Relaxed surfaces of BaTi3Sb4 (Fmmm)

Miller indices refer to the conventional cell with roughly a = 5.8 Å, b = 10.1 Å, c = 25.5 Å. A slab's termination, or an adsorbate's site, needn't be the most stable one. Unless it was free, the lattice is the bulk crystal's, which may come from another functional.

A (111) slab (6 Ba, 24 Sb and 18 Ti atoms), relaxed in r2SCAN+rVV10:
48
Lattice="5.8962 0 0 1.4891 13.2216 0 0 0 30.2396" pbc="T T F"
Sb 2.984 2.809 7.995
Ti 5.923 2.975 8.169
Ba 3.09 6.184 8.473
Sb 1.489 9.424 8.556
Sb 5.875 0.495 9.04
Sb 4.435 9.171 9.85
Ti 6.021 11.431 9.888
Ti 2.861 11.458 9.905
Sb 5.987 5.007 9.959
Ti 1.474 2.568 10.451
Ti 4.454 2.634 10.472
Sb 2.98 0.261 10.862
Sb 2.922 4.64 11.667
Ba 1.503 8.064 11.699
Ti 4.432 10.949 12.213
Sb 1.486 11.493 12.367
Sb 5.893 1.64 12.902
Ti 2.946 2.172 12.965
Ba 5.875 5.057 13.532
Sb 4.451 8.523 13.503
Sb 4.407 12.882 14.23
Ti 2.947 10.528 14.757
Ti 5.899 10.567 14.764
Sb 2.958 4.003 15.081
Sb 1.449 8.225 15.159
Ti 1.46 1.701 15.483
Ti 4.405 1.662 15.475
Sb 1.489 12.569 16.01
Sb 5.852 3.706 16.736
Ba 4.429 7.172 16.707
Ti 1.461 10.057 17.275
Sb 4.41 10.589 17.338
Sb 2.921 0.735 17.872
Ti 5.871 1.28 18.027
Ba 2.904 4.165 18.541
Sb 1.485 7.589 18.573
Sb 1.427 11.968 19.378
Ti 5.849 9.595 19.768
Ti 2.933 9.66 19.788
Ti 1.546 0.771 20.335
Sb 4.316 7.221 20.28
Ti 4.282 0.798 20.352
Sb 5.868 3.058 20.389
Sb 4.428 11.734 21.199
Sb 2.918 2.805 21.684
Ba 1.317 6.045 21.766
Ti 4.38 9.254 22.07
Sb 1.423 9.42 22.245

A (010) slab (6 Ba, 24 Sb and 18 Ti atoms), relaxed in r2SCAN+rVV10:
48
Lattice="5.9263 0 0 2.9631 12.9711 0 0 0 31.0925" pbc="T T F"
Sb 2.963 10.901 7.965
Ti 5.926 10.78 8.091
Ba 2.963 7.455 8.231
Sb 2.963 0.076 9.417
Sb 5.926 8.486 9.506
Sb 2.963 4.315 9.64
Ti 4.46 10.728 10.426
Ti 7.392 10.728 10.426
Ti 1.573 2.172 10.631
Ti 4.353 2.172 10.631
Sb 5.926 4.434 11.055
Sb 2.963 12.965 11.19
Sb 2.963 8.563 11.381
Ti 5.926 2.217 13.002
Ba 2.963 5.17 12.996
Ba 5.926 7.793 12.978
Ti 2.963 10.786 12.984
Sb 5.926 11.273 12.998
Sb 2.963 1.677 13.055
Sb 5.926 4.426 14.649
Sb 5.926 0.007 14.693
Sb 2.963 8.55 14.684
Ti 4.444 10.741 15.524
Ti 7.409 10.741 15.524
Ti 1.483 2.23 15.569
Ti 4.444 2.23 15.569
Sb 2.963 4.421 16.409
Sb 5.926 8.545 16.444
Sb 5.926 12.964 16.4
Sb 2.963 11.294 18.038
Sb 5.926 1.698 18.094
Ti 2.963 2.185 18.109
Ba 5.926 5.178 18.114
Ba 2.963 7.801 18.096
Ti 5.926 10.754 18.09
Sb 2.963 4.409 19.712
Sb 2.963 0.006 19.902
Sb 5.926 8.537 20.038
Ti 4.353 10.799 20.461
Ti 7.5 10.799 20.461
Ti 1.466 2.243 20.667
Ti 4.46 2.243 20.667
Sb 2.963 8.656 21.453
Sb 5.926 4.485 21.587
Sb 2.963 12.895 21.676
Ba 2.963 5.516 22.861
Ti 5.926 2.191 23.001
Sb 2.963 2.07 23.127

A (133) slab (8 Ba, 32 Sb and 24 Ti atoms), relaxed in r2SCAN+rVV10:
64
Lattice="10.2473 0 0 -2.5358 13.7041 0 0 0 26.9205" pbc="T T F"
Sb 9.043 0.883 7.736
Sb 0.277 11.429 8.416
Ti 0.056 3.041 8.721
Sb 5.059 2.463 8.817
Sb 1.885 4.945 8.778
Ba 8.038 8.929 8.847
Ti 5.346 12.274 8.789
Sb 4.349 9.742 8.858
Ti 1.164 0.099 9.047
Sb 8.499 5.028 9.103
Ba 5.201 5.8 9.527
Ti 7.662 2.53 9.859
Ti 2.551 11.6 9.923
Ti 2.623 2.631 10.101
Sb 7.543 11.975 10.411
Sb 6.727 0.057 10.655
Sb 3.404 0.089 10.788
Sb 0.05 1.694 11.248
Ti 5.091 11.116 11.349
Ti -0.037 11.18 11.285
Ba 2.612 7.877 11.504
Ti 5.138 2.172 11.646
Sb 6.026 8.537 11.821
Sb -0.771 8.598 11.926
Sb 6.937 4.185 12.11
Sb 3.435 4.291 12.2
Ba 0.031 4.924 12.305
Ti 7.656 1.595 12.824
Ti 7.698 10.593 12.786
Sb 2.53 11.069 12.765
Ti 2.573 1.733 12.954
Sb 5.956 12.719 13.463
Sb -0.815 12.787 13.457
Ti 5.103 10.069 13.967
Ti -0.021 1.209 14.135
Ti 0.02 10.206 14.097
Sb 5.147 0.733 14.156
Ba 7.646 6.878 14.615
Sb 4.242 7.511 14.72
Sb 0.739 7.616 14.81
Sb 8.448 3.203 14.994
Sb 1.65 3.265 15.099
Ti 2.538 9.63 15.275
Ba 5.064 3.924 15.417
Ti 7.713 0.621 15.636
Ti 2.586 0.685 15.571
Sb 7.627 10.107 15.673
Sb 4.273 11.713 16.132
Sb 0.95 11.744 16.266
Sb -2.402 13.531 16.51
Ti 5.054 9.171 16.819
Ti 5.126 0.202 16.998
Ti 0.014 9.272 17.062
Ba 2.475 6.001 17.394
Sb -0.823 6.774 17.818
Ti 6.512 11.702 17.873
Sb 3.328 2.059 18.063
Ba -0.361 2.872 18.074
Sb 5.792 6.857 18.143
Sb 2.618 9.339 18.103
Ti -0.205 13.232 18.131
Ti 7.621 8.761 18.2
Sb 7.4 0.372 18.504
Sb -1.366 10.919 19.185

A (121) slab (12 Ba, 48 Sb and 36 Ti atoms), relaxed in r2SCAN+rVV10:
96
Lattice="13.3052 0 0 -2.6396 15.4096 0 0 0 26.8746" pbc="T T F"
Sb 11.198 11.781 7.798
Ba 5.849 14.458 7.924
Sb 2.916 9.904 8.014
Sb 9.253 6.896 8.234
Ti 0.315 10.795 8.236
Ti 1.756 2.847 8.308
Sb 2.217 12.777 8.432
Sb 8.386 2.53 8.603
Ti 11.231 9.097 8.733
Sb 9.097 15.036 8.72
Sb 12.579 3.342 8.906
Sb 1.534 0.229 9.116
Ti 0.731 8.328 9.125
Ti 10.093 4.537 9.295
Ba 5.011 0.763 9.438
Ti 9.041 12.315 9.448
Ba 6.369 8.758 9.489
Sb 3.652 4.031 9.755
Sb 12.063 6.634 9.807
Ti -0.268 12.989 9.858
Ti 1.158 5.295 9.978
Ti 10.581 1.782 10.191
Sb 3.046 7.346 10.202
Sb 6.439 12.248 10.387
Sb 9.538 9.754 10.635
Ti 1.394 2.533 10.887
Sb -0.312 10.209 10.899
Sb 8.317 0.339 11.091
Ti 9.531 6.772 11.104
Ti 8.103 14.409 11.32
Ba 3.119 10.731 11.379
Sb 10.671 13.192 11.362
Ba 6.922 3.452 11.696
Sb 1.635 13.823 11.813
Sb 12.619 1.026 11.934
Ti 0.614 7.518 11.869
Ti -0.785 15.163 11.986
Sb 10.281 4.046 12.132
Sb 7.059 6.866 12.307
Ti 8.462 11.713 12.283
Sb 3.662 1.824 12.43
Sb 0.389 4.645 12.659
Ti -0.487 12.42 12.903
Sb 11.345 7.612 13.033
Sb 6.308 10.127 13.02
Ti 10.061 1.164 13.101
Ti 8.818 8.896 13.148
Ba 3.734 5.253 13.157
Ti -0.132 9.64 13.727
Ba 4.951 13.282 13.717
Ti 1.264 1.961 13.773
Sb 10.646 10.924 13.842
Sb 2.378 8.408 13.854
Ti 9.172 6.115 13.971
Sb 8.297 13.891 14.216
Sb 7.663 1.302 14.444
Ti 0.224 6.822 14.591
Sb 1.627 11.669 14.567
Sb -1.595 14.489 14.743
Sb 12.011 2.1 14.941
Ti 9.471 3.373 14.889
Ti 8.072 11.017 15.006
Sb 7.051 4.713 15.061
Ba 1.764 15.083 15.179
Sb 11.32 5.343 15.512
Ba 5.567 7.804 15.496
Ti 0.583 4.126 15.555
Sb 3.008 2.787 15.784
Ti -0.845 11.763 15.771
Ti 9.932 0.593 15.988
Sb 8.998 8.326 15.976
Sb -0.852 8.781 16.24
Sb 2.247 6.287 16.488
Ti 0.744 1.344 16.683
Sb 5.64 11.189 16.673
Ti 7.528 13.24 16.897
Ti 8.954 5.546 17.017
Sb 9.928 11.902 17.068
Sb 5.034 14.505 17.119
Ba 6.314 2.363 17.437
Ti -0.356 6.221 17.427
Ba 2.317 9.777 17.385
Ti -1.407 13.998 17.58
Sb 9.791 2.896 17.759
Ti 7.954 10.207 17.75
Sb 9.412 15.193 17.969
Ti 10.76 9.438 18.142
Sb -0.411 3.5 18.155
Sb 2.939 0.595 18.271
Sb 6.469 5.758 18.443
Ti 9.569 0.279 18.566
Ti 8.371 7.74 18.639
Sb -0.567 11.64 18.641
Sb 5.77 8.632 18.861
Ba 2.837 4.077 18.951
Sb 10.793 6.755 19.077

A (100) slab (8 Ba, 32 Sb and 24 Ti atoms), relaxed in r2SCAN+rVV10:
64
Lattice="10.195 0 0 5.0975 12.9711 0 0 0 27.6526" pbc="T T F"
Ti 2.824 2.155 8.279
Ti 12.469 10.816 8.279
Sb 11.888 4.389 9.144
Sb 3.405 8.582 9.144
Sb 8.362 0.078 9.169
Sb 8.624 4.271 9.226
Ba 5.222 5.273 9.246
Ba 10.07 7.698 9.246
Sb 6.668 8.7 9.226
Sb 6.93 12.893 9.169
Ti 10.233 2.074 9.525
Ti 5.059 10.897 9.525
Sb 5.115 1.759 9.61
Sb 10.178 11.212 9.61
Ti 7.677 2.212 10.847
Ti 7.616 10.759 10.847
Ti 2.553 2.22 10.912
Ti 12.74 10.751 10.912
Sb 10.186 1.72 12.343
Sb 6.768 4.448 12.293
Sb 3.481 4.463 12.331
Ba 10.227 5.172 12.27
Ba 5.066 7.799 12.27
Sb 8.524 8.523 12.293
Sb 11.811 8.508 12.331
Sb 5.106 11.251 12.343
Sb 6.848 0.003 12.393
Ti 5.112 2.192 12.434
Ti 10.181 10.779 12.434
Sb 8.444 12.969 12.393
Ti 2.561 2.296 13.836
Ti 7.659 2.296 13.817
Ti 7.634 10.676 13.817
Ti 12.732 10.676 13.836
Ti 10.209 2.192 15.219
Ti 5.083 10.779 15.219
Sb 1.751 0.003 15.259
Sb 5.089 1.72 15.31
Sb 8.579 4.463 15.322
Sb 6.714 8.508 15.322
Sb 10.204 11.251 15.31
Sb 13.542 12.969 15.259
Sb 11.866 4.448 15.36
Ba 5.129 5.172 15.382
Ba 10.163 7.799 15.382
Sb 3.427 8.523 15.36
Ti 7.65 2.22 16.741
Ti 7.642 10.751 16.741
Ti 2.579 2.212 16.806
Ti 12.714 10.759 16.806
Sb 10.212 1.759 18.042
Sb 5.08 11.212 18.042
Ti 5.136 2.074 18.128
Ti 10.157 10.897 18.128
Sb 3.527 4.271 18.426
Ba 10.32 5.273 18.407
Ba 4.973 7.698 18.407
Sb 11.766 8.7 18.426
Sb 3.265 0.078 18.484
Sb 6.79 4.389 18.509
Sb 8.502 8.582 18.509
Sb 12.028 12.893 18.484
Ti 7.921 2.155 19.374
Ti 7.371 10.816 19.374

A (110) slab (8 Ba, 32 Sb and 24 Ti atoms), relaxed in r2SCAN+rVV10 with the first 26 atoms held:
64
Lattice="5.8962 0 0 0 25.9421 0 0 0 25.2182" pbc="T T F"
Sb 0 1.651 11.328
Ti 2.948 2.226 11.328
Ba 0 5.153 11.328
Ti 2.948 10.745 11.328
Ti 0 10.783 11.328
Ti 0 15.16 11.328
Ti 2.948 15.197 11.328
Ba 0 20.789 11.328
Ti 2.948 23.716 11.328
Sb 0 24.291 11.328
Sb 1.447 8.559 12.169
Sb 1.49 12.971 12.195
Sb 1.447 17.383 12.169
Sb 2.917 0 13.024
Sb 2.96 4.412 13.049
Sb 2.96 21.53 13.049
Ti 1.459 2.226 13.89
Ti 4.407 2.188 13.89
Ba 4.407 7.818 13.89
Ti 1.459 10.745 13.89
Sb 4.407 11.32 13.89
Sb 4.407 14.622 13.89
Ti 1.459 15.197 13.89
Ba 4.407 18.125 13.89
Ti 1.459 23.716 13.89
Ti 4.407 23.754 13.89
Sb 5.875 0 7.485
Sb 0.039 4.332 8.001
Sb 0.039 21.61 8.001
Ba 1.593 7.682 8.706
Ba 1.593 18.26 8.706
Ti 1.356 1.997 8.829
Ti 4.541 2.037 8.829
Ti 1.356 23.945 8.829
Ti 4.541 23.905 8.829
Sb 1.488 11.227 8.869
Sb 1.488 14.716 8.869
Ti 4.442 10.789 8.985
Ti 4.442 15.153 8.985
Sb 2.932 4.297 9.208
Sb 2.932 21.645 9.208
Sb 2.966 0 9.679
Sb 4.488 8.496 10.35
Sb 4.488 17.446 10.35
Sb 4.407 12.971 10.479
Sb 0 0 14.74
Sb 5.815 4.475 14.868
Sb 5.815 21.467 14.868
Sb 1.441 12.971 15.539
Sb 1.475 8.674 16.01
Sb 1.475 17.268 16.01
Ti 5.861 2.182 16.233
Ti 5.861 23.76 16.233
Sb 2.919 1.745 16.349
Sb 2.919 24.198 16.349
Ti 5.762 10.934 16.389
Ti 3.051 10.974 16.389
Ti 3.051 14.969 16.389
Ti 5.762 15.008 16.389
Ba 2.814 5.289 16.512
Ba 2.814 20.653 16.512
Sb 4.369 8.639 17.217
Sb 4.369 17.303 17.217
Sb 4.428 12.971 17.733

A (331) slab (12 Ba, 48 Sb and 36 Ti atoms), relaxed in r2SCAN+rVV10 with the first 42 atoms held:
96
Lattice="5.8962 0 0 1.4891 38.9975 0 0 0 26.5789" pbc="T T F"
Sb 4.449 8.596 11.308
Sb 2.936 21.596 11.283
Ti 4.437 36.776 11.439
Sb 1.489 37.35 11.477
Sb 4.406 13 11.573
Sb 2.98 25.997 11.598
Sb 5.896 1.647 11.694
Ti 2.948 2.221 11.732
Ba 5.896 5.142 11.924
Sb 4.449 17.401 11.888
Sb 2.936 30.402 11.862
Ti 2.948 10.722 12.291
Ti 5.896 10.759 12.294
Ti 5.896 15.127 12.581
Ti 2.948 15.164 12.584
Sb 1.447 8.485 12.987
Ba 5.896 20.744 12.951
Sb 4.449 34.482 13.012
Ti 2.948 23.665 13.143
Sb 5.896 24.239 13.181
Sb 1.49 12.886 13.302
Sb 4.406 38.886 13.277
Sb 5.896 27.533 13.398
Ti 2.948 28.107 13.436
Sb 2.96 4.29 13.592
Sb 1.447 17.291 13.566
Ba 5.896 31.028 13.628
Ti 2.948 36.608 13.995
Ti 5.896 36.645 13.998
Ti 4.407 2.015 14.285
Ti 1.459 2.053 14.288
Ba 4.407 7.632 14.655
Sb 2.96 21.37 14.717
Sb 1.447 34.371 14.691
Ti 1.459 10.554 14.847
Sb 4.407 11.127 14.885
Sb 2.917 25.775 14.981
Sb 1.49 38.772 15.006
Sb 4.407 14.422 15.102
Ti 1.459 14.996 15.14
Sb 5.854 4.179 15.271
Sb 2.96 30.176 15.296
Sb 5.884 0.27 7.737
Sb 1.509 34.922 7.977
Sb 2.985 28.197 8.372
Ti 5.927 28.37 8.522
Ba 3.108 31.609 8.48
Sb 5.928 4.548 8.553
Ti 2.847 37.185 8.959
Ti 6.035 37.158 8.952
Ti 1.357 2.166 9.225
Ti 4.543 2.199 9.226
Sb 4.436 34.878 9.182
Ba 1.577 7.84 9.521
Sb 6.005 21.697 9.699
Sb 5.865 26.015 9.696
Sb 2.935 4.433 9.753
Sb 2.965 0.116 9.945
Sb 1.483 11.348 9.866
Ti 4.435 10.908 9.961
Sb 1.483 14.852 10.097
Sb 5.993 30.587 10.087
Ti 4.437 15.284 10.249
Ba 1.582 18.363 10.221
Ti 4.521 23.82 10.777
Ti 1.397 23.879 10.78
Ti 1.475 28.221 10.838
Ti 4.455 28.291 10.855
Ba 1.468 33.871 11.248
Ba 4.428 17.902 15.331
Ti 1.441 23.482 15.724
Ti 4.421 23.551 15.741
Ti 4.499 27.893 15.799
Ti 1.375 27.952 15.802
Ti 1.459 36.488 16.33
Ba 4.315 33.41 16.357
Sb 5.799 21.185 16.491
Sb 4.413 36.92 16.481
Ti 5.868 1.867 16.618
Sb 1.442 12.659 16.634
Sb 2.924 1.427 16.713
Sb 1.472 8.342 16.825
Sb 5.927 25.757 16.883
Sb 5.787 30.075 16.88
Ba 2.83 4.935 17.058
Ti 3.05 10.609 17.354
Ti 5.76 10.576 17.353
Sb 1.46 16.894 17.397
Ti 3.049 14.587 17.619
Ti 5.757 14.614 17.627
Sb 4.375 8.227 18.026
Ba 2.789 20.164 18.099
Ti 5.866 23.402 18.056
Sb 2.911 23.575 18.207
Sb 4.387 16.85 18.602
Sb 4.419 12.505 18.842

A (131) slab (8 Ba, 32 Sb and 24 Ti atoms), relaxed in r2SCAN+rVV10:
64
Lattice="10.2473 0 0 2.5705 13.0546 0 0 0 27.0225" pbc="T T F"
Ti 2.283 2.232 8.161
Ti 7.879 2.345 8.194
Sb 6.319 8.99 8.244
Ba 2.986 7.969 8.512
Sb 9.323 8.715 8.648
Sb 6.961 0.003 8.755
Sb 5.836 13.025 8.932
Ti 7.729 11.051 9.095
Sb 3.363 4.39 9.213
Sb 2.609 11.322 9.213
Ti 5.096 2.121 9.395
Sb 6.807 4.407 9.414
Sb 10.217 1.646 9.501
Ba 10.245 5.182 9.796
Ti 5.133 10.645 10.339
Ti 10.263 10.772 10.306
Ti 2.532 2.048 10.813
Ti 7.649 1.971 10.814
Sb 11.073 8.31 11.389
Ba 7.632 7.586 11.451
Sb 4.266 8.312 11.598
Ti 2.542 10.474 11.901
Sb 7.69 11.033 11.871
Sb 4.268 12.705 12.034
Sb 11.074 12.705 12.118
Sb 5.091 1.381 12.18
Ti 10.21 1.864 12.395
Ba 5.044 4.822 12.447
Sb 8.48 4.075 12.516
Sb 1.674 4.059 12.572
Ti 10.262 10.27 13.262
Ti 5.1 10.361 13.292
Ti 2.542 1.694 13.73
Ti 7.627 1.786 13.761
Sb 5.968 7.997 14.451
Sb 9.409 7.981 14.507
Ba 2.598 7.234 14.576
Ti 7.679 10.192 14.627
Sb 2.551 10.675 14.843
Sb 9.386 12.405 14.905
Sb 5.944 12.405 14.989
Ti 5.1 1.582 15.121
Sb 10.199 1.023 15.151
Sb 3.376 3.744 15.425
Sb 6.817 3.746 15.633
Ba 10.257 4.47 15.572
Ti 5.11 10.008 16.209
Ti 10.241 10.085 16.209
Ti 7.627 1.284 16.717
Ti 2.509 1.411 16.684
Ba 7.644 6.874 17.227
Sb 7.672 10.41 17.521
Sb 11.082 7.649 17.608
Ti 2.546 9.935 17.628
Sb 5.033 0.734 17.81
Sb 4.279 7.666 17.81
Ti 10.161 1.005 17.927
Sb 4.377 12.086 18.091
Sb 10.928 12.053 18.268
Sb 8.566 3.34 18.374
Ba 4.656 4.087 18.511
Sb 1.323 3.066 18.779
Ti 10.01 9.711 18.829
Ti 5.359 9.824 18.861

A (133) slab (8 Ba, 32 Sb and 24 Ti atoms), relaxed in r2SCAN+rVV10 with the first 26 atoms held:
64
Lattice="10.2473 0 0 -2.5358 13.7041 0 0 0 28.3858" pbc="T T F"
Ti 2.553 1.631 12.127
Ti 7.677 1.596 12.115
Ti 7.694 10.646 12.086
Sb 2.571 11.19 12.271
Sb 5.999 12.746 12.824
Sb -0.858 12.76 12.783
Sb 5.106 0.611 13.336
Ti -0.017 1.156 13.522
Ti 0 10.206 13.493
Ti 5.124 10.17 13.481
Ba 7.677 6.924 13.931
Sb 0.832 7.632 14.149
Sb 1.703 3.218 14.249
Sb 8.509 3.232 14.206
Sb 4.274 7.618 14.191
Ba 5.106 3.927 14.467
Ti 2.536 0.645 14.905
Ti 7.659 0.68 14.917
Ti 2.553 9.695 14.876
Sb 7.677 10.239 15.061
Sb 0.858 11.795 15.615
Sb 4.249 11.809 15.574
Sb 7.677 13.364 16.127
Ti 5.089 0.204 16.312
Ti -0.017 9.219 16.271
Ti 5.106 9.255 16.283
Ti -0.108 12.004 8.206
Ti 5.369 12.025 8.182
Sb 4.323 9.635 8.325
Sb 0.833 9.556 8.381
Ba 7.669 8.608 8.547
Ti 2.548 11.567 9.383
Sb 7.717 11.936 9.527
Sb 6.721 0.135 9.694
Ti 7.914 2.515 9.681
Sb 3.367 0.145 9.799
Sb -0.019 1.669 10.728
Ti 0.022 11.154 10.697
Ti 5.135 11.191 10.688
Ti 5.099 2.111 10.868
Ba 2.718 7.861 10.918
Sb 3.332 4.101 11.097
Sb 6.843 4.309 11.295
Sb -0.776 8.561 11.405
Sb 5.975 8.604 11.401
Ba 0.058 4.921 11.815
Ba 2.451 6.064 16.749
Sb 6.086 6.696 16.948
Sb 3.315 2.286 17.031
Sb 6.809 2.18 17.055
Sb -1.08 6.752 17.398
Ba -0.199 2.915 17.482
Ti 7.633 8.958 17.592
Sb 2.521 9.381 17.651
Ti -0.017 13.401 17.691
Ti 5.131 13.274 17.788
Sb -0.702 10.687 18.535
Sb 5.836 10.731 18.562
Sb 2.54 12.395 18.742
Ti 7.685 12.762 18.992
Ba 5.167 1.948 19.939
Sb 8.492 0.901 20.012
Sb 1.624 1.148 20.041
Ti 0.209 12.467 20.18

A (133) slab (12 Ba, 48 Sb and 36 Ti atoms), relaxed in r2SCAN+rVV10 with the first 26 atoms held:
96
Lattice="10.2473 0 0 -2.5358 13.7041 0 0 0 33.9665" pbc="T T F"
Ti 2.536 0.645 14.905
Ti 7.659 0.68 14.917
Ti 2.553 9.695 14.876
Sb 7.677 10.239 15.061
Sb 0.858 11.795 15.615
Sb 4.249 11.809 15.574
Sb 7.677 13.364 16.127
Ti 5.089 0.204 16.312
Ti -0.017 9.219 16.271
Ti 5.106 9.255 16.283
Ba 2.536 5.973 16.722
Sb 5.939 6.681 16.94
Sb 3.368 2.281 16.997
Sb 6.81 2.267 17.039
Sb -0.867 6.667 16.982
Ba -0.035 2.975 17.257
Ti 7.659 8.744 17.666
Ti -0.017 13.433 17.708
Ti 5.106 13.397 17.695
Sb 2.536 9.288 17.852
Sb 5.964 10.843 18.405
Sb -0.892 10.857 18.364
Sb 2.536 12.413 18.917
Ti -0.035 8.303 19.073
Ti 5.089 8.268 19.061
Ti 7.659 12.957 19.103
Ti -0.132 11.967 8.21
Ti 5.397 12.005 8.194
Sb 4.339 9.619 8.306
Sb 0.825 9.527 8.383
Ba 7.669 8.574 8.565
Ti 2.551 11.536 9.372
Sb 7.72 11.9 9.568
Sb 6.718 0.106 9.697
Ti 7.916 2.48 9.675
Sb 3.372 0.117 9.775
Ti 0.027 11.133 10.708
Ti 5.132 11.161 10.691
Sb -0.038 1.647 10.754
Ti 5.099 2.102 10.844
Ba 2.745 7.815 10.881
Sb 3.305 4.091 11.025
Sb 6.854 4.3 11.251
Sb -0.759 8.542 11.413
Sb 5.985 8.596 11.422
Ba 0.056 4.901 11.834
Ti 2.541 1.642 12.05
Ti 7.654 1.586 12.143
Ti 7.714 10.621 12.159
Sb 2.574 11.088 12.213
Sb -0.844 12.765 12.786
Sb 5.983 12.751 12.797
Sb 5.078 0.683 13.34
Ti 0.016 10.193 13.495
Ti 5.119 10.173 13.49
Ti -0.025 1.145 13.569
Ba 7.675 6.924 13.937
Sb 0.862 7.622 14.144
Sb 8.485 3.238 14.232
Sb 4.262 7.615 14.182
Sb 1.724 3.188 14.254
Ba 5.076 3.98 14.335
Ba 7.701 4.996 19.554
Sb 0.808 5.723 19.724
Sb 8.486 1.33 19.813
Sb 1.636 1.341 19.87
Sb 4.295 5.688 19.856
Ba 5.071 2.027 20.077
Ti 2.522 7.807 20.369
Ti -0.051 12.476 20.475
Ti 5.094 12.482 20.488
Sb 7.637 8.32 20.627
Sb 4.202 9.911 21.122
Sb 0.801 9.882 21.178
Sb 7.629 11.48 21.721
Ti 2.492 12.02 21.818
Ti -0.057 7.271 21.854
Ti 5.078 7.405 21.948
Ba 2.4 4.169 22.35
Sb 5.974 4.829 22.512
Sb 6.784 0.259 22.631
Sb 3.278 0.395 22.609
Ba 10.021 1.029 23.09
Sb 9.188 4.861 23.052
Ti 7.607 7.023 23.187
Sb 2.468 7.513 23.181
Ti -0.061 11.512 23.245
Ti 5.098 11.332 23.342
Sb -0.747 8.811 24.072
Sb 5.841 8.823 24.214
Sb 2.496 10.497 24.275
Ti 7.653 10.88 24.578
Ba 5.118 0.046 25.505
Sb 5.886 12.726 25.542
Sb -0.927 12.955 25.617
Ti 0.18 10.566 25.737

A (311) slab (12 Ba, 48 Sb and 36 Ti atoms), relaxed in r2SCAN+rVV10:
96
Lattice="13.9368 0 0 5.5934 14.5381 0 0 0 27.1576" pbc="T T F"
Ba 8.57 7.082 8.07
Sb 12.257 7.498 8.122
Sb 2.532 6.456 8.161
Sb 5.582 8.749 8.175
Ti 2.753 1.042 8.269
Sb 6.263 4.529 8.448
Sb 11.302 4.779 8.552
Sb 14.995 2.905 8.824
Ti 13.997 5.43 8.812
Ti 3.624 4.05 8.924
Ti 16.615 13.003 8.93
Sb 5.227 1.619 9.02
Ti 6.705 11.032 9.14
Ba 9.03 2.006 9.172
Ti 14.65 7.924 9.699
Sb 12.199 0.709 9.795
Ti 4.841 6.554 9.762
Sb 14.144 13.035 9.825
Ba 10.558 12.686 9.964
Sb 7.243 13.802 9.959
Sb 18.248 11.444 10.286
Sb 12.933 9.942 10.399
Ti 12.802 3.416 10.547
Sb 8.585 9.822 10.602
Ti 15.581 10.726 10.65
Ti 2.936 1.815 10.814
Sb 17.038 8.368 11.022
Ti 5.817 9.126 10.959
Sb 7.224 6.757 11.251
Ba 10.958 7.093 11.326
Sb 14.205 5.844 11.587
Ti 16.478 13.37 11.559
Sb 3.432 4.656 11.726
Ba 6.631 3.388 11.896
Sb 10.399 3.704 11.939
Ti 6.742 11.682 11.85
Sb 14.561 2.197 12.325
Sb 4.723 0.514 12.544
Ti 14.588 8.705 12.465
Sb 9.171 0.765 12.611
Ti 11.886 1.419 12.564
Ti 4.913 7.051 12.769
Ti 7.618 14.344 12.788
Sb 18.88 13.535 12.964
Ba 12.84 12.361 13.136
Sb 9.154 12.029 13.212
Ti 12.739 4.051 13.445
Sb 16.019 11.125 13.43
Ti 3.062 2.405 13.713
Sb 5.375 9.87 13.728
Sb 12.241 8.965 13.945
Ba 8.554 8.633 14.022
Sb 16.451 7.459 14.193
Ti 13.776 6.651 14.37
Ti 16.482 13.943 14.389
Sb 6.63 5.692 14.546
Ti 3.915 5.038 14.594
Sb 11.078 5.943 14.613
Ti 6.807 12.289 14.692
Sb 15.177 4.259 14.833
Sb 5.402 2.753 15.218
Ba 9.17 3.069 15.261
Ti 14.653 9.312 15.307
Sb 12.37 1.801 15.432
Sb 1.596 0.613 15.571
Ti 4.917 7.624 15.599
Ba 10.437 13.901 15.832
Sb 14.171 14.238 15.907
Sb 18.293 12.627 16.136
Ti 15.578 11.869 16.199
Ti 12.866 4.641 16.344
Ti 5.814 10.269 16.508
Ti 2.999 3.041 16.611
Sb 12.81 11.173 16.556
Sb 8.461 11.052 16.759
Sb 17.083 9.55 16.871
Sb 14.152 7.192 17.198
Ba 10.837 8.309 17.194
Sb 7.251 7.96 17.333
Sb 3.602 5.747 17.363
Ti 16.553 14.441 17.395
Ti 6.745 13.07 17.458
Ba 6.771 4.451 17.986
Ti 14.69 9.963 18.017
Sb 10.574 4.837 18.138
Ti 12.177 2.406 18.234
Ti 4.779 7.992 18.227
Ti 1.804 1.027 18.345
Sb 14.743 3.552 18.334
Sb 4.499 1.678 18.605
Sb 9.538 1.928 18.71
Ti 13.048 5.415 18.888
Sb 13.27 0.001 18.997
Sb 15.813 12.246 18.982
Sb 9.138 13.496 19.036
Ba 12.825 13.913 19.088
